Sr3SnGe2F18 (Immm)

This crystal was modelled from SrSnF6 (Fm-3m; itself a constructed crystal) by replacing 66.7% of the Sn by Ge in an ordered pattern.

The geometry is from HSE06 (VASP, 520 eV cutoff) under symmetry constraints. Values from r2SCAN (VASP) and the machine-learned potential SevenNet-0 follow a separate relaxation.

Computing times, on virtual CPUs of a shared Intel Xeon server
Method | k-points | One run
HSE06 (VASP) | 2×2×2 | 11 min on 16 CPUs
r2SCAN (VASP) | 3×3×3 | 4.2 min on 12 CPUs
mBEEF (VASP) | 3×3×3 | 10 min on 4 CPUs
HSE03 (VASP) | 2×2×2 | 6.3 min on 16 CPUs
SevenNet-0 | n/a | under 1 s on 1 CPU
One run is the wall time to compute the 24-atom cell from scratch, at fixed geometry with those k-points, plus any analysis of its bands, orbitals and charges, which differs between methods. Semilocal runs correct the energies, forces and stresses of HSE06 (VASP) for a coarse k-mesh, and a single run's time leaves them out.

The HSE06 k-mesh is coarse, which can put its gap about 0.1 eV off.

data_Sr3SnGe2F18
_symmetry_space_group_name_H-M 'Immm'
_symmetry_Int_Tables_number 71
_cell_length_a 6.033
_cell_length_b 8.57
_cell_length_c 18.156
_cell_angle_alpha 90
_cell_angle_beta 90
_cell_angle_gamma 90
loop_
_atom_site_label
_atom_site_fract_x
_atom_site_fract_y
_atom_site_fract_z
F1 0 0.289 0.3347
F2 0 0.2721 0
F3 0.2884 0 0.0944
F4 0.2887 0 0.2346
F5 0.2706 0 0.4228
Sr1 0 0 0.3265
Sr2 0 0 0
Ge1 0.5 0 0.1642
Sn1 0 0.5 0

Sr has 6 F at 2.33 to 2.48 Å; Sn has 6 F at 1.95 to 1.97 Å; Ge has 6 F at 1.80 to 1.81 Å.

Band gap (eV): HSE06 gives 8.22, r2SCAN gives 6.79
Formation energy (eV/atom): HSE06 gives −3.213, r2SCAN gives −3.306, SevenNet-0 gives −3.034
Volume per atom (Å³): HSE06 gives 19.56, r2SCAN gives 19.47, SevenNet-0 gives 19.86
Harmonic-mean electron mass (m_e): r2SCAN gives 0.778

In HSE06 the gap is direct in this ordered cell; the valence edge is mainly F p.

At 0 K, SevenNet-0 finds it unstable, with imaginary vibration at the zone centre (down to 47i cm⁻¹). Its HSE06 energy of mixing from SrSnF6 and SrGeF6 in the Fm-3m structure is +4 meV/atom.